Relaxed structures: Pnnm CuSe2(010) on Fm-3m CoSi2(111)

4 cells of CuSe2(010) on 6 of CoSi2(111), with [001] along [10-1]; the film is strained by +0.4% and −2.6% in the plane and +1.9% along its normal. The learned potential PET-MAD placed the film on the substrate, for up to three pairs of terminations. DFT then relaxed up to 6 Å on each side of the interface, with the rest of the substrate held and the rest of the film rigid, and the same atoms of each slab alone.

The interface (24 Co, 16 Cu, 32 Se and 48 Si atoms), relaxed in r2SCAN+rVV10:
120
Lattice="3.7533 0 0 0 19.5026 0 0 0 38.4" pbc="T T F"
Si 3.748 2.168 7.442
Si 1.871 5.418 7.442
Si 3.748 8.669 7.442
Si 1.871 11.919 7.442
Si 3.748 15.17 7.442
Si 1.871 18.42 7.442
Co 3.749 -0.002 8.059
Co 1.873 3.248 8.059
Co 3.749 6.499 8.059
Co 1.873 9.749 8.059
Co 3.749 13 8.059
Co 1.873 16.25 8.059
Si 1.873 1.083 8.836
Si 3.749 4.333 8.836
Si 1.873 7.584 8.836
Si 3.749 10.834 8.836
Si 1.873 14.085 8.836
Si 3.749 17.335 8.836
Si 3.75 0.002 10.36
Si 1.874 3.252 10.36
Si 3.75 6.502 10.36
Si 1.874 9.753 10.36
Si 3.75 13.003 10.36
Si 1.874 16.254 10.36
Co 1.87 1.084 11.133
Co 3.747 4.334 11.133
Co 1.87 7.585 11.133
Co 3.747 10.835 11.133
Co 1.87 14.085 11.133
Co 3.747 17.336 11.133
Si 3.75 2.168 11.899
Si 1.873 5.418 11.899
Si 3.75 8.669 11.899
Si 1.873 11.919 11.899
Si 3.75 15.17 11.899
Si 1.873 18.42 11.899
Si 1.867 1.133 13.447
Si 0.005 4.359 13.434
Si 1.877 7.631 13.443
Si 0.019 10.857 13.424
Si 1.873 14.154 13.435
Si 3.739 17.394 13.42
Co 1.899 11.946 14.146
Co 3.75 2.22 14.249
Co 1.883 5.442 14.18
Co 0.001 8.719 14.224
Co 3.743 15.253 14.214
Co 1.857 18.449 14.198
Si 0.023 13.048 14.847
Si 3.73 0.043 14.923
Si 0.006 6.535 14.915
Si 1.874 3.286 15.023
Si 1.88 9.79 14.99
Si 1.866 16.308 15.001
Si 1.898 5.458 16.441
Si 1.935 11.964 16.384
Si 0.002 8.716 16.497
Si 3.738 15.28 16.476
Si 1.817 18.487 16.459
Si 0.006 2.241 16.564
Co 0.116 13.109 17.081
Co 3.678 0.063 17.192
Co 0.027 6.558 17.185
Co 1.88 3.325 17.401
Co 1.866 9.866 17.374
Co 1.839 16.282 17.448
Si 3.748 10.995 17.83
Si 1.968 14.076 17.783
Si 0.007 4.499 17.903
Si 1.898 7.558 17.885
Si 3.715 17.474 17.876
Si 1.804 1.092 18.007
Se 3.293 12.799 19.402
Se 1.806 9.088 19.643
Se 2.174 3.663 19.73
Se 1.918 16.898 19.737
Cu 3.285 18.96 19.683
Se 1.393 0.781 20.323
Cu 0.309 5.156 20.317
Cu 3.644 9.862 21.052
Cu 0.776 13.679 21.32
Se 2.163 6.165 21.39
Se 2.576 15.25 21.482
Se 1.732 11.266 21.778
Se 0.192 17.999 23.039
Se 0.214 3.325 23.193
Se 0.073 8.31 23.155
Se 0.09 13.18 23.55
Cu 2.016 6.736 23.835
Cu 2.08 16.54 23.806
Cu 2.098 1.963 24.055
Cu 1.914 11.581 24.185
Se 0.228 0.388 24.421
Se 0.186 5.206 24.575
Se 0.029 10.032 24.748
Se 0.192 15.19 24.741
Se 2.028 2.824 26.446
Se 2.028 7.699 26.446
Se 2.028 12.575 26.446
Se 2.028 17.451 26.446
Cu 0.149 4.32 27.17
Cu 0.149 9.196 27.17
Cu 0.149 14.071 27.17
Cu 0.149 18.947 27.17
Se 2.025 0.946 27.83
Se 2.025 5.821 27.83
Se 2.025 10.697 27.83
Se 2.025 15.572 27.83
Se 0.151 3.445 29.744
Se 0.151 8.32 29.744
Se 0.151 13.196 29.744
Se 0.151 18.072 29.744
Cu 2.028 1.834 30.149
Cu 2.028 6.709 30.149
Cu 2.028 11.585 30.149
Cu 2.028 16.461 30.149
Se 0.151 0.501 31.07
Se 0.151 5.377 31.07
Se 0.151 10.252 31.07
Se 0.151 15.128 31.07

The strained slab of Pnnm CuSe2(010) alone (16 Cu and 32 Se atoms), relaxed in r2SCAN+rVV10:
48
Lattice="3.7533 0 0 0 19.5026 0 0 0 24" pbc="T T F"
Se 2.037 2.975 6.476
Se 2.036 7.852 6.475
Se 2.037 12.726 6.477
Se 2.038 17.6 6.477
Cu 0.16 4.306 7.392
Cu 0.159 9.181 7.396
Cu 0.16 14.056 7.396
Cu 0.16 18.93 7.395
Se 2.037 5.882 7.747
Se 2.037 1.005 7.75
Se 2.035 10.757 7.753
Se 2.037 15.632 7.753
Se 0.161 3.4 9.724
Se 0.16 8.275 9.726
Se 0.16 13.151 9.727
Se 0.161 18.027 9.726
Cu 2.038 1.909 10.401
Cu 2.037 6.785 10.406
Cu 2.037 11.658 10.402
Cu 2.037 16.535 10.403
Se 0.161 0.422 11.08
Se 0.16 5.297 11.08
Se 0.16 10.172 11.081
Se 0.16 15.048 11.081
Se 2.039 2.857 12.872
Se 2.039 7.732 12.872
Se 2.039 12.608 12.872
Se 2.039 17.484 12.872
Cu 0.16 4.353 13.597
Cu 0.16 9.229 13.597
Cu 0.16 14.105 13.597
Cu 0.16 18.98 13.597
Se 2.035 0.979 14.257
Se 2.035 5.854 14.257
Se 2.035 10.73 14.257
Se 2.035 15.606 14.257
Se 0.162 3.478 16.17
Se 0.162 8.353 16.17
Se 0.162 13.229 16.17
Se 0.162 18.105 16.17
Cu 2.039 1.867 16.575
Cu 2.039 6.742 16.575
Cu 2.039 11.618 16.575
Cu 2.039 16.494 16.575
Se 0.162 0.534 17.496
Se 0.162 5.41 17.496
Se 0.162 10.285 17.496
Se 0.162 15.161 17.496
